Relaxed structures: amorphous SiO2/HfO2 with an oxide layer of 50% In and 50% Mg

Each slab has the added oxide between SiO2 below and HfO2 above. Learned potentials melted, quenched and relaxed it. DFT then relaxed only its middle, for up to 12 steps.

A slab (Hf24In4Mg4O106Si24), relaxed in r2SCAN:
162
Lattice="10.5 0 0 0 10.5 0 0 0 28" pbc="T T F"
O 4.016 4.548 5.211
O 1.372 5.433 5.33
O 9.2 5.596 5.283
O 5.059 8.904 5.292
O 6.581 5.103 5.417
O 3.246 7.139 5.39
O 7.426 7.683 5.456
O 7.062 10.428 5.529
O 5.934 2.507 5.575
O 8.515 2.015 5.678
O 2.529 9.743 5.669
Si 2.9 5.617 5.798
O 0.161 3.307 5.851
Si 5.436 4.038 5.882
Si 7.759 6.128 5.865
O 0.315 0.647 5.981
Si 0.003 4.905 6.004
Si 3.629 8.592 5.962
Si 6.535 8.962 5.958
Si 7.073 1.446 6.108
Si 9.963 1.967 6.381
Si 1.467 10.311 6.754
O 2.956 5.472 7.423
O 5.168 4.098 7.497
O 7.894 6.068 7.476
O 0.84 8.974 7.472
O 10.377 5.223 7.603
O 3.792 8.636 7.598
O 6.391 8.9 7.597
O 7.075 1.338 7.727
O 2.117 0.875 7.827
O 9.82 1.981 8.001
O 5.305 6.587 7.957
Si 4.356 5.309 8.222
O 4.625 1.343 8.306
Si 5.158 8.145 8.339
Si 9.157 5.873 8.456
O 9.734 7.383 8.769
Si 0.63 8.168 8.894
Si 3.164 1.267 8.96
Si 6.074 1.497 8.979
O 1.779 7.088 9.408
Si 9.471 1.95 9.599
O 3.005 2.733 9.636
O 4.296 4.965 9.782
O 5.729 2.771 9.925
O 8.601 5.399 9.854
O 5.318 8.397 9.927
O 6.394 0.305 10.017
O 8.207 2.939 10.023
O 0.629 9.229 10.13
O 3.216 0.266 10.244
O 9.152 0.554 10.232
O 0.282 2.668 10.271
Si 4.309 3.418 10.305
Si 1.905 6.457 10.933
Si 6.023 9.521 10.858
Si 8.152 4.297 10.955
O 1.423 4.915 10.971
Si 0.441 3.738 11.464
O 3.364 6.667 11.546
Si 0.894 8.871 11.696
O 6.854 4.737 11.795
Si 3.36 10.352 11.786
O 4.257 3.541 11.9
O 9.461 4.215 11.949
O 0.773 7.258 11.85
O 7.21 9.061 11.851
Mg 8.77 10.364 11.936
O 4.914 9.892 12.043
O 2.453 9.096 12.098
In 4.925 5.59 12.236
O 0.05 9.845 12.631
O 1.123 2.954 12.707
O 2.959 0.938 12.922
Mg 0.426 1.226 13.34
In 3.033 3.073 13.498
O 8.942 1.091 13.567
In 6.105 8.599 13.684
O 5.846 6.574 13.828
O 3.446 5.091 13.921
O 0.366 5.238 14.453
Mg 6.84 5.094 14.722
O 7.742 9.189 14.765
O 8.399 3.761 14.907
O 4.519 9.264 14.947
In 3.186 0.438 15.002
O 4.258 2.275 15.042
O 1.379 1.651 15.093
Si 9.43 4.996 15.144
Hf 2.118 5.93 15.067
Hf 8.491 0.43 15.291
O 8.407 6.245 15.255
O 1.492 7.753 15.494
Mg 8.065 7.946 16.296
O 6.933 1.192 16.372
O 6.291 4.013 16.436
O 2.221 4.493 16.466
O 9.589 1.828 16.616
O 9.729 9.78 16.603
O 9.946 4.434 16.674
Hf 0.986 2.748 16.799
Hf 4.396 8.49 16.845
O 2.715 9.81 16.771
O 3.69 6.647 16.905
Hf 4.723 2.851 16.973
Hf 8.013 3.136 17.072
O 6.343 8.775 17.059
O 2.837 2.106 17.218
Hf 0.658 8.345 17.167
O 9.453 7.255 17.496
O 4.885 1.318 18.218
Hf 6.499 0.04 18.256
Hf 2.791 5.372 18.277
O 1.258 6.755 18.309
Hf 2.787 0.49 18.422
Hf 9.653 0.47 18.389
O 0.904 1.504 18.428
Hf 9.966 5.569 18.412
O 7.965 1.602 18.581
O 4.313 4.104 18.578
O 1.075 4.201 18.747
O 8.328 4.311 18.678
O 4.434 9.404 18.715
O 1.059 9.536 18.783
O 8.181 9.537 18.843
O 2.835 0.153 20.442
O 6.337 0.152 20.44
O 9.834 0.152 20.445
O 2.836 5.401 20.431
O 6.338 5.402 20.43
O 9.836 5.401 20.429
O 2.836 2.872 20.63
O 6.333 2.873 20.631
O 9.834 2.874 20.631
O 2.836 8.127 20.635
O 6.334 8.126 20.634
O 9.836 8.126 20.635
Hf 1.086 3.987 20.912
Hf 4.585 3.986 20.914
Hf 8.084 3.988 20.912
Hf 1.086 9.24 20.927
Hf 4.586 9.239 20.925
Hf 8.085 9.24 20.926
Hf 2.835 1.403 22.024
Hf 6.335 1.401 22.024
Hf 9.834 1.405 22.026
Hf 2.835 6.648 22.017
Hf 6.334 6.649 22.017
Hf 9.835 6.647 22.017
O 1.086 0.107 22.402
O 4.589 0.105 22.399
O 8.083 0.106 22.401
O 1.085 2.549 22.441
O 4.583 2.547 22.445
O 8.083 2.549 22.443
O 1.085 5.353 22.387
O 4.586 5.352 22.387
O 8.088 5.354 22.387
O 1.085 7.793 22.446
O 4.584 7.793 22.447
O 8.083 7.793 22.445

A slab (Hf24In4Mg4O106Si24), relaxed in r2SCAN:
162
Lattice="10.5 0 0 0 10.5 0 0 0 29" pbc="T T F"
O 4.233 2.712 5.431
O 6.726 3.791 5.361
O 1.91 1.123 5.82
O 9.252 4.657 5.857
Si 5.255 3.833 6.046
O 4.84 5.424 6.025
O 0.233 6.815 6.174
O 0.331 9.541 6.196
Si 3.357 1.663 6.347
Si 7.985 3.82 6.389
O 4.16 0.255 6.575
O 8.543 8.26 6.65
O 8.288 2.269 6.707
Si 10.364 5.351 6.812
Si 10.164 8.204 6.809
Si 1.011 0.326 6.922
O 1.026 4.237 6.955
O 6.202 9.382 7.049
O 4.175 7.852 7.181
Si 4.406 6.244 7.39
Si 4.647 9.438 7.428
O 10.489 1.35 7.627
O 2.946 2.609 7.628
O 5.408 3.419 7.643
Si 7.622 9.087 7.702
O 7.623 4.59 7.779
O 3.037 5.492 7.781
Si 8.918 1.454 7.946
Si 2.288 4.052 7.956
O 8.337 10.475 8.039
O 1.908 10.267 8.146
O 9.9 5.67 8.345
O 10.433 8.205 8.423
Si 6.268 4.406 8.632
O 5.475 5.844 8.599
O 4.267 9.809 8.969
O 7.386 8.302 9.088
O 8.599 2.178 9.343
Si 2.717 9.574 9.329
Si 10.288 6.881 9.35
O 1.96 3.935 9.547
O 2.717 7.966 9.482
O 6.208 3.833 10.106
O 0.982 6.383 10.283
O 9.247 7.339 10.513
Si 7.66 7.588 10.511
Si 2.413 6.96 10.702
O 2.212 10.217 10.704
O 3.388 5.694 10.925
O 7.108 6.112 10.898
Si 8.467 2.061 10.978
Si 2.717 4.133 10.989
O 7.301 0.907 11.125
O 3.67 2.927 11.328
Si 6.875 4.572 11.393
O 8.148 3.542 11.595
O 7.038 8.671 11.564
O 9.697 1.458 11.902
O 2.305 7.915 12.049
Si 1.892 9.507 12.136
Si 7.054 10.172 12.155
O 1.693 4.375 12.261
Mg 4.009 1.452 12.414
O 0.321 9.647 12.463
O 5.953 4.625 12.694
O 5.686 0.094 12.944
Si 9.806 0.284 13.05
O 2.832 10.429 13.08
O 8.285 10.198 13.238
Hf 1.708 5.138 14.021
O 4.372 2.047 14.3
O 10.432 5.932 14.261
O 10.351 0.555 14.549
Hf 5.756 5.378 14.532
O 7.67 6.05 14.458
O 7.947 2.306 14.615
In 6.271 1.244 14.655
O 3.635 5.351 14.818
In 3.675 9.965 14.885
O 1.407 3.583 15.11
O 2.709 8.223 15.082
Si 9.108 5.914 15.165
O 6.311 3.956 15.746
In 3.236 2.799 15.78
O 5.489 6.934 15.827
Si 7.805 3.278 15.903
O 9.075 4.356 15.905
O 5.349 10.473 15.99
O 2.502 0.765 16.106
Hf 0.648 0.294 16.326
O 9.177 7.05 16.307
Hf 3.518 7 16.39
Mg 0.449 3.922 16.837
Mg 7.214 7.228 16.76
O 1.773 6.046 16.903
O 7.748 2.336 17.199
O 0.202 1.913 17.343
O 0.838 9.191 17.54
O 2.607 3.337 17.638
Mg 0.15 7.184 17.665
O 3.718 8.718 17.701
O 6.872 8.965 17.684
O 7.367 5.578 17.949
Hf 5.177 10.191 18.025
O 3.909 6.119 18.233
O 5.206 1.818 18.253
O 0.03 5.203 18.413
Hf 2.205 5.258 18.944
O 8.853 0.454 19.137
Hf 7.197 2.025 19.082
O 9.219 7.445 19.139
Hf 2.231 9.15 19.103
In 5.575 5.486 19.151
O 3.604 0.174 19.274
Hf 10.325 1.833 19.309
Hf 3.362 2.312 19.314
Hf 8.729 5.384 19.324
Hf 7.97 8.973 19.327
O 8.996 3.292 19.387
O 1.603 7.225 19.585
O 6.429 0.088 19.711
O 3.946 4.08 19.737
O 1.119 0.288 19.776
O 1.354 3.361 19.759
O 6.563 3.767 19.823
O 6.53 7.311 19.837
O 2.57 1.967 21.384
O 7.82 1.97 21.384
O 2.567 5.458 21.386
O 7.819 5.46 21.386
O 2.566 8.959 21.382
O 7.815 8.963 21.38
O 0.041 1.962 21.578
O 5.292 1.96 21.584
O 0.04 5.461 21.581
O 5.29 5.458 21.585
O 0.039 8.962 21.572
O 5.287 8.956 21.578
Hf 1.153 0.211 21.864
Hf 6.401 0.208 21.866
Hf 1.156 3.711 21.868
Hf 6.407 3.71 21.872
Hf 1.153 7.21 21.865
Hf 6.402 7.208 21.868
Hf 3.817 1.957 22.971
Hf 9.068 1.96 22.968
Hf 3.816 5.455 22.973
Hf 9.068 5.46 22.971
Hf 3.815 8.954 22.969
Hf 9.067 8.96 22.964
O 2.519 0.212 23.338
O 7.771 0.214 23.337
O 2.523 3.71 23.346
O 7.774 3.713 23.347
O 2.519 7.207 23.341
O 7.771 7.215 23.339
O 4.96 0.202 23.391
O 10.212 0.208 23.389
O 4.965 3.706 23.398
O 10.215 3.709 23.391
O 4.961 7.208 23.396
O 10.212 7.214 23.39

A slab (Hf24In4Mg4O106Si24), relaxed in r2SCAN:
162
Lattice="10.5 0 0 0 10.5 0 0 0 29" pbc="T T F"
O 2.177 1.953 5.148
O 4.917 3.121 5.41
O 10.025 1.533 5.566
O 7.594 2.522 5.662
O 1.139 9.95 5.668
O 7.888 10.375 5.795
Si 1.027 1.058 5.926
Si 3.613 2.255 5.92
O 4.228 0.771 6.094
Si 8.544 1.323 6.21
Si 6.32 3.353 6.247
O 7.317 7.693 6.192
O 6.665 4.953 6.254
O 0.892 7.412 6.406
O 9.104 5.886 6.527
O 3.289 8.769 6.545
O 0.946 4.78 6.748
Si 1.653 8.799 6.715
Si 7.544 6.204 6.834
Si 7.343 9.203 6.795
Si 0.102 6.146 7.056
Si 4.272 9.977 7.064
O 3.107 3.1 7.221
O 5.803 9.532 7.186
O 1.308 1.248 7.531
O 6.145 2.661 7.725
Si 2.081 4.221 7.756
O 8.712 1.345 7.855
O 3.034 5.487 8.111
O 8.376 9.32 8.075
O 1.35 9.315 8.256
O 3.615 0.023 8.449
O 7.179 6.339 8.413
Si 2.012 0.276 8.643
O 10.498 6.438 8.636
Si 8.544 0.18 8.979
O 1.464 3.748 9.207
Si 5.574 2.745 9.259
O 4.572 3.961 9.417
Si 3.96 5.425 9.502
O 9.951 0.179 9.681
O 7.352 0.513 10.046
O 4.756 1.533 9.952
O 5.238 6.337 9.964
Si 6.885 6.634 9.973
Si 9.882 6.396 10.129
O 2.152 0.513 10.272
O 6.831 3.043 10.261
O 8.34 5.905 10.405
Si 1.583 4.401 10.699
O 2.835 5.456 10.686
O 10.062 7.849 10.766
Si 3.77 0.575 10.854
O 0.183 5.222 11.021
O 6.947 7.924 10.974
Mg 0.298 9.734 10.999
Si 7.377 1.775 11.106
O 4.278 9.569 11.081
O 8.758 1.974 11.888
O 1.816 3.316 11.857
O 3.679 1.3 12.297
O 6.437 1.387 12.425
In 8.657 8.022 12.416
In 5.597 8.871 12.422
O 9.626 9.903 12.517
Mg 9.716 5.104 13
O 7.89 5.968 13.023
O 10.358 6.968 13.297
Hf 8.416 0.704 13.438
O 0.81 1.373 13.4
Hf 4.833 2.478 13.401
Si 1.453 2.922 13.423
O 5.349 6.702 13.409
O 5.858 4.172 13.535
O 7.284 9.365 13.496
O 2.556 6.858 13.697
O 1.38 9.146 13.771
Si 6.561 5.603 13.877
O 0.391 3.964 13.966
Si 1.133 7.543 14.078
O 2.85 2.879 14.345
O 4.319 8.757 14.296
Si 0.908 0.088 14.395
Si 4.037 7.146 14.354
O 8.539 2.141 14.821
O 5.297 1.414 14.926
O 9.921 10.325 15.089
Mg 3.913 10.403 15.153
O 6.995 5.743 15.424
O 2.072 0.476 15.45
O 4.075 6.331 15.707
O 0.679 7.338 15.664
In 9.659 8.652 16.235
Hf 2.391 2.32 16.668
Hf 8.975 2.432 16.684
O 4.059 0.701 16.94
O 7.425 0.785 16.871
O 0.417 1.878 16.902
Hf 5.735 1.982 16.884
O 9.441 4.396 16.921
O 4.261 3.403 17.038
O 1.89 4.278 17.012
O 7.112 3.42 17.245
Hf 7.5 5.401 17.332
Hf 0.494 5.668 17.314
O 9.085 6.962 17.343
Hf 3.822 5.41 17.462
O 2.225 6.785 17.651
O 5.694 6.105 17.827
O 9.389 9.591 18.037
O 2.075 9.61 18.358
In 0.479 0.419 18.577
O 2.364 1.738 18.728
Hf 3.783 0.043 18.806
Hf 7.641 0.114 18.754
O 9.089 1.635 18.827
O 5.737 1.211 18.853
O 0.255 5.816 19.289
O 4.197 8.643 19.297
O 7.343 8.672 19.273
O 7.754 5.871 19.422
Mg 5.757 7.38 19.382
Hf 9.149 7.593 19.378
Hf 2.286 7.729 19.379
O 3.704 5.848 19.496
O 0.409 8.369 19.781
O 0.458 3.336 20.407
O 3.992 3.293 20.419
O 7.438 3.297 20.428
O 0.469 0.834 20.645
O 3.885 0.803 20.666
O 7.5 0.787 20.672
Hf 2.203 2.371 20.844
Hf 5.715 2.345 20.879
Hf 9.217 2.358 20.864
O 2.188 6.75 21.237
O 5.69 6.749 21.231
O 9.202 6.745 21.236
Hf 0.46 5.212 21.435
Hf 3.96 5.215 21.434
Hf 7.464 5.213 21.433
O 2.209 4.226 21.932
O 5.71 4.229 21.931
O 9.208 4.222 21.941
O 2.193 9.32 21.913
O 5.698 9.321 21.902
O 9.193 9.316 21.916
Hf 0.438 10.418 22.461
Hf 3.94 10.421 22.451
Hf 7.441 10.42 22.462
O 2.198 1.256 22.616
O 5.697 1.256 22.618
O 9.2 1.252 22.634
Hf 9.199 7.649 23.044
Hf 2.195 7.652 23.042
Hf 5.696 7.657 23.037
O 0.45 6.398 23.18
O 3.949 6.402 23.174
O 7.449 6.404 23.172
O 0.445 8.838 23.762
O 3.951 8.843 23.754
O 7.439 8.841 23.762

A slab (Hf24In4Mg4O106Si24), relaxed in r2SCAN:
162
Lattice="10.5 0 0 0 10.5 0 0 0 29" pbc="T T F"
O 7.251 0.693 5.498
O 0.292 7.362 5.528
O 4.544 0.043 5.581
O 9.718 9.804 5.613
O 3.735 7.748 5.723
O 1.915 9.595 5.653
O 0.119 4.393 5.946
O 5.562 2.706 5.971
Si 5.759 1.071 6.135
Si 0.486 8.895 6.098
Si 3.477 9.357 6.103
Si 8.717 0.44 6.229
O 9.642 1.796 6.228
O 4.323 5.068 6.228
Si 0.344 5.976 6.425
Si 3.5 6.407 6.685
Si 5.507 4.121 6.843
Si 10.071 3.192 6.94
O 1.92 6.02 6.902
O 6.832 5.11 6.975
O 9.479 6.137 7.354
O 5.866 0.78 7.731
O 8.721 3.647 7.705
O 0.529 8.757 7.732
O 3.595 9.379 7.732
O 8.28 10.356 7.701
Si 8.234 5.179 7.842
O 4.152 6.838 8.112
O 6.113 8.684 8.117
O 0.654 3.058 8.156
O 5.189 3.599 8.351
Si 6.819 10.139 8.384
Si 4.563 8.34 8.536
O 0.574 0.648 8.728
Si 0.458 9.596 9.104
Si 0.785 2.1 9.435
O 7.945 5.51 9.421
Si 4.96 4.319 9.889
O 6.97 10.29 9.92
O 3.399 4.438 10.144
O 4.344 8.3 10.125
O 2.216 2.117 10.166
O 5.54 5.868 10.373
O 10.076 2.11 10.491
O 0.434 8.99 10.51
O 1.397 6.502 10.586
O 5.594 3.163 10.889
O 9.348 7.075 10.888
Si 8.538 5.675 10.958
O 9.486 4.39 11.171
Si 5.143 7.29 11.18
Si 0.36 7.477 11.264
Si 6.736 9.965 11.476
In 2.618 5.35 11.717
O 6.279 8.393 11.686
Si 2.159 1.899 11.802
O 5.624 0.62 11.872
Si 9.998 3.017 11.859
O 8.261 10.197 11.984
O 1.802 0.413 12.092
Si 5.235 2.184 12.137
O 1.092 3.09 12.308
O 7.722 5.843 12.393
O 4.182 6.816 12.395
O 3.581 2.355 12.506
O 9.049 2.173 12.846
O 0.676 7.818 12.807
Si 8.71 0.606 13.273
Mg 1.122 9.678 13.305
O 5.706 2.697 13.55
O 9.839 4.861 13.678
O 2.303 5.301 13.704
Si 8.437 5.659 13.906
O 9.979 10.437 13.986
O 7.323 0.488 14.083
In 0.55 6.32 14.414
In 3.676 6.615 14.561
O 7.402 4.851 14.825
Hf 4.134 2.77 14.88
O 8.961 6.964 14.853
O 2.064 10.073 14.955
O 4.451 8.45 15.205
O 4.539 0.583 15.336
O 4.554 4.809 15.331
O 1.901 7.251 15.602
Si 3.523 9.792 15.58
Mg 0.172 0.127 15.786
Hf 6.729 0.62 15.892
O 2.393 2.721 15.904
O 8.678 1.358 16.074
O 5.7 2.647 16.207
Hf 6.29 4.616 16.339
O 6.993 9.29 16.769
In 8.746 7.862 16.959
O 0.069 9.064 17.079
Mg 5.274 8.055 17.234
O 3.24 9.46 17.176
O 6.848 6.469 17.327
O 0.277 1.083 17.535
O 0.051 6.506 17.544
O 3.65 6.813 17.607
Hf 1.753 7.763 17.587
Hf 8.874 2.217 17.816
Hf 1.83 2.44 17.8
O 6.958 1.211 17.903
O 7.664 3.899 17.882
O 3.615 1.512 17.959
O 10.38 3.549 18.119
Mg 5.342 2.348 18.251
O 5.222 4.312 18.394
O 2.222 4.149 18.76
O 8.721 9.079 18.936
O 5.269 9.167 18.906
Hf 0.233 5.253 19.069
Hf 7.03 5.413 19.137
Hf 3.692 5.502 19.085
Hf 0.052 10.189 19.064
Hf 3.554 10.393 19.112
O 1.776 9.129 19.171
Hf 6.975 10.145 19.159
O 1.828 6.515 19.536
O 1.749 1.153 19.627
O 8.957 1.153 19.57
O 8.867 6.066 19.599
O 5.416 6.473 19.715
O 5.333 1.071 19.752
O 0.1 5.181 21.266
O 3.6 5.179 21.264
O 7.097 5.181 21.267
O 0.101 10.432 21.263
O 3.598 10.428 21.264
O 7.097 10.431 21.261
O 0.1 2.458 21.459
O 3.599 2.455 21.459
O 7.098 2.457 21.458
O 0.098 7.706 21.457
O 3.599 7.703 21.458
O 7.098 7.706 21.458
Hf 1.848 1.341 21.75
Hf 5.348 1.341 21.749
Hf 8.849 1.343 21.745
Hf 1.847 6.59 21.747
Hf 5.348 6.59 21.749
Hf 8.848 6.592 21.75
Hf 0.1 3.926 22.849
Hf 3.6 3.925 22.847
Hf 7.099 3.926 22.849
Hf 0.1 9.176 22.846
Hf 3.599 9.174 22.848
Hf 7.099 9.177 22.845
O 1.849 5.217 23.22
O 5.346 5.217 23.221
O 8.848 5.22 23.222
O 1.848 10.467 23.221
O 5.349 10.467 23.22
O 8.848 10.47 23.215
O 1.849 2.776 23.276
O 5.349 2.776 23.275
O 8.849 2.778 23.273
O 1.848 8.026 23.272
O 5.349 8.026 23.274
O 8.849 8.029 23.273

A slab (Hf24In4Mg4O106Si24), relaxed in r2SCAN:
162
Lattice="10.5 0 0 0 10.5 0 0 0 29" pbc="T T F"
O 6.674 5.241 5.49
O 9.338 4.465 5.631
O 5.724 2.921 5.734
O 8.583 6.984 5.72
O 5.652 0.36 5.864
O 3.814 4.537 5.945
O 0.932 2.723 6.007
O 0.122 8.522 5.962
O 7.84 9.416 5.958
Si 8.158 5.497 6.12
O 5.369 8.294 6.11
O 1.144 0.239 6.205
Si 5.435 4.437 6.189
O 3.397 1.702 6.297
O 3.029 6.829 6.326
Si 9.041 8.372 6.376
Si 5.002 1.686 6.48
Si 6.322 9.556 6.524
Si 0.051 3.935 6.585
Si 1.845 1.586 6.707
O 1.177 5.092 6.807
Si 1.333 9.261 6.808
Si 2.759 5.348 6.908
Si 4.019 7.942 6.942
O 2.973 9.179 6.851
O 8.157 5.403 7.747
O 5.596 4.886 7.751
O 5.412 1.902 8.025
O 9.838 3.473 7.979
O 8.956 8.503 7.998
O 6.14 9.698 8.142
O 1.737 1.59 8.327
O 4.577 7.365 8.379
O 0.969 8.95 8.365
O 3.217 5.222 8.491
Si 8.679 4.283 8.797
Si 4.744 5.787 8.804
Si 9.995 9.21 9.01
O 9.903 0.354 9.06
O 7.448 3.324 9.256
Si 6.164 2.327 9.426
Si 0.806 1.112 9.609
Si 5.951 10.027 9.664
O 6.7 0.915 10.021
O 9.408 5.081 9.968
O 4.389 9.998 10.073
O 5.412 5.698 10.217
O 6.868 8.902 10.369
O 1.799 0.156 10.494
O 10.027 8.564 10.5
O 5.121 2.828 10.568
O 0.207 2.221 10.67
Si 3.227 10.27 11.206
Si 9.982 5.346 11.451
O 1.017 5.676 11.641
Si 5.441 5.926 11.797
Si 6.906 8.686 11.941
O 3.73 1.061 12.049
O 9.11 6.601 12.032
Si 9.683 8.116 12.02
Si 4.701 2.378 12.114
Si 10.024 2.44 12.141
O 3.089 8.932 12.121
Mg 2.136 7.126 12.205
O 6.301 7.252 12.203
O 9.469 4.004 12.27
O 3.991 6.353 12.415
O 8.683 1.655 12.542
O 8.393 8.99 12.512
O 6.178 4.779 12.578
O 3.806 3.561 12.775
O 5.964 9.64 12.837
O 6.013 2.052 13.04
O 0.374 8.27 13.098
Mg 7.468 3.465 13.235
Mg 4.588 8.188 13.25
O 0.625 2.233 13.332
In 7.349 0.459 13.689
In 2.233 3.393 14.09
Mg 4.69 5.034 14.116
O 5.085 6.985 14.735
O 9.03 10.342 14.916
O 8.799 3.103 15.016
O 6.26 4.073 15.056
O 2.896 5.116 15.102
Hf 0.332 8.814 15.157
O 1.125 0.024 15.31
Hf 10.273 1.559 15.287
O 3.715 2.527 15.362
O 6.779 0.998 15.643
O 1.766 7.584 15.628
O 6.713 8.902 15.705
O 1.16 2.857 15.92
Si 6.038 7.467 15.927
Hf 5.542 2.459 16.072
Hf 7.914 4.375 16.242
O 7.312 6.425 16.251
Hf 2.931 6.361 16.773
Hf 7.949 10.135 16.834
O 9.597 8.477 16.857
O 9.624 1.068 17.195
Hf 2.747 3.048 17.186
O 4.954 7.43 17.199
O 4.304 4.546 17.414
O 9.351 5.201 17.372
O 4.409 1.665 17.571
O 6.773 3.524 17.612
O 1.836 4.848 17.781
Hf 8.539 7.011 17.953
O 7.129 0.747 18.306
O 2.342 7.541 18.285
O 7.334 8.647 18.268
O 1.761 1.918 18.508
Hf 0.018 1.299 18.989
In 0.218 4.737 18.99
Hf 5.556 4.693 18.991
O 6.978 6.228 19.002
Hf 5.464 1.099 19.144
Hf 5.61 7.96 19.113
In 0.811 8.325 19.171
O 9.906 6.662 19.501
O 9.739 3.004 19.604
O 4.72 9.784 19.562
O 10.076 9.907 19.568
O 4.794 2.97 19.709
O 4.512 6.347 19.651
O 0.573 1.176 21.272
O 5.822 1.168 21.267
O 0.567 4.685 21.269
O 5.816 4.671 21.262
O 0.575 8.191 21.279
O 5.823 8.166 21.27
O 3.292 1.175 21.464
O 8.543 1.175 21.468
O 3.287 4.674 21.455
O 8.539 4.68 21.462
O 3.293 8.177 21.467
O 8.545 8.179 21.474
Hf 4.403 2.925 21.744
Hf 9.652 2.93 21.749
Hf 4.407 6.423 21.745
Hf 9.657 6.429 21.758
Hf 4.408 9.925 21.751
Hf 9.661 9.929 21.763
Hf 1.819 1.178 22.857
Hf 7.069 1.173 22.855
Hf 1.819 4.678 22.852
Hf 7.065 4.673 22.85
Hf 1.825 8.179 22.862
Hf 7.07 8.172 22.858
O 0.519 2.937 23.223
O 5.768 2.924 23.221
O 0.526 6.433 23.232
O 5.772 6.417 23.224
O 0.524 9.937 23.243
O 5.773 9.921 23.228
O 2.962 2.929 23.274
O 8.21 2.926 23.274
O 2.969 6.424 23.273
O 8.215 6.422 23.283
O 2.968 9.93 23.279
O 8.214 9.926 23.285

A slab (Hf24In4Mg4O106Si24), relaxed in r2SCAN:
162
Lattice="10.5 0 0 0 10.5 0 0 0 28" pbc="T T F"
O 9.456 5.36 5.126
O 6.75 5.894 5.148
O 4.896 7.964 5.122
O 4.37 0.25 5.423
O 0.571 7.324 5.423
O 1.628 4.806 5.509
O 2.514 9.02 5.524
O 4.18 5.397 5.58
Si 5.356 6.507 5.741
Si 4.083 9.208 5.847
O 6.089 2.103 5.889
O 3.513 2.834 5.867
Si 0.357 5.767 5.862
O 0.042 10.028 5.877
Si 8.049 5.33 5.953
Si 1.043 8.726 6.083
Si 4.574 1.642 6.241
Si 3.06 4.377 6.181
O 7.927 3.803 6.462
O 8.487 1.21 6.658
Si 7.349 2.369 6.87
Si 9.803 0.37 7.081
O 8.207 6.273 7.274
O 5.62 6.753 7.324
O 4.476 9.098 7.427
O 0.142 5.611 7.482
O 1.114 8.47 7.675
O 4.504 1.344 7.845
O 0.369 1.413 7.785
O 2.906 4.525 7.804
O 9.441 9.755 8.209
Si 4.758 7.742 8.261
O 6.78 2.412 8.406
Si 9.351 6.058 8.387
O 3.315 7.041 8.428
Si 0.017 8.71 8.833
Si 5.532 1.554 9.094
Si 3.141 5.553 9.05
O 8.733 4.831 9.213
O 9.707 7.36 9.287
Si 0.476 1.649 9.44
O 6.016 0.062 9.618
O 5.418 8.068 9.688
O 0.225 3.229 9.817
O 1.957 1.099 9.871
O 4.458 5.17 9.935
O 1.85 5.732 10.037
O 0.957 9.113 10.11
O 5.102 2.318 10.397
Si 9.454 4.063 10.407
O 9.983 0.86 10.453
Si 5.26 9.458 10.536
O 3.638 9.708 10.549
Si 2.142 10.21 10.691
O 6.79 6.154 11.062
Si 5.354 5.565 11.236
O 10.014 5.367 11.265
O 8.49 3.248 11.374
Si 1.129 5.604 11.454
O 8.512 8.883 11.497
Mg 6.567 2.535 11.569
Mg 8.391 6.962 11.594
Mg 10.347 9.244 11.829
O 4.285 6.487 12.137
O 5.758 9.352 12.081
O 1.627 10.18 12.221
In 9.489 1.611 12.324
O 5.686 4.23 12.258
O 1.721 4.398 12.312
O 7.509 1.065 12.449
O 0.989 7.044 12.353
Hf 7.5 9.714 13.06
O 9.721 10.239 13.489
O 8.635 7.467 13.599
Si 3.977 6.506 13.706
O 0.4 2.171 13.784
Si 6.049 4.404 13.853
Si 0.921 6.698 13.972
O 7.451 5.166 14.149
In 1.107 0.075 14.227
Hf 1.391 3.823 14.208
O 2.456 6.026 14.217
O 0.044 5.413 14.344
O 4.874 5.357 14.397
O 6.183 2.934 14.451
O 3.951 7.936 14.454
Si 7.899 6.617 14.716
Mg 4.662 9.766 14.741
O 6.475 0.048 14.814
O 3.111 3.005 14.799
O 0.75 7.948 14.984
O 2.936 0.167 15.063
O 6.588 7.509 15.153
Hf 6.672 1.889 16.056
Hf 2.887 1.846 16.305
O 1.009 3.243 16.296
O 8.557 6.48 16.273
In 3.036 7.27 16.332
O 8.355 3.283 16.503
O 1.006 0.73 16.591
O 8.4 0.767 16.608
O 4.8 1.075 16.68
O 1.443 5.852 16.671
O 4.647 6.019 16.85
Hf 10.431 7.196 16.906
Hf 9.95 2.172 17.008
O 4.576 8.663 16.984
Hf 6.174 7.295 17.056
O 5.965 3.332 17.39
O 1.714 8.297 17.533
O 9.798 8.89 17.793
O 3.112 3.308 17.917
In 8.365 4.679 18.09
Hf 1.442 4.541 18.17
Hf 4.71 4.562 18.216
O 6.742 8.846 18.176
Hf 1.154 10.019 18.209
Hf 8.266 10.128 18.222
Hf 4.941 10.228 18.176
O 10.166 3.461 18.487
O 3.008 0.394 18.573
O 6.626 5.884 18.566
O 10.097 6.053 18.568
O 6.59 0.823 18.705
O 10.011 0.799 18.715
O 3.002 5.784 18.803
O 1.301 4.768 20.328
O 4.808 4.769 20.33
O 8.301 4.765 20.332
O 1.301 10.018 20.328
O 4.811 10.018 20.329
O 8.302 10.016 20.332
O 1.3 2.041 20.521
O 4.803 2.043 20.523
O 8.3 2.041 20.529
O 1.302 7.292 20.52
O 4.805 7.293 20.524
O 8.303 7.291 20.526
Hf 3.052 0.929 20.812
Hf 6.551 0.925 20.817
Hf 10.05 0.926 20.815
Hf 3.053 6.178 20.812
Hf 6.554 6.176 20.816
Hf 10.052 6.177 20.814
Hf 1.302 3.512 21.91
Hf 4.803 3.512 21.913
Hf 8.301 3.512 21.915
Hf 1.304 8.762 21.911
Hf 4.806 8.762 21.913
Hf 8.304 8.761 21.915
O 3.05 2.365 22.336
O 6.549 2.362 22.343
O 10.053 2.364 22.34
O 3.051 4.805 22.282
O 6.552 4.802 22.289
O 10.05 4.804 22.286
O 3.053 7.615 22.337
O 6.554 7.611 22.342
O 10.055 7.614 22.338
O 3.054 10.055 22.281
O 6.553 10.052 22.291
O 10.053 10.054 22.288
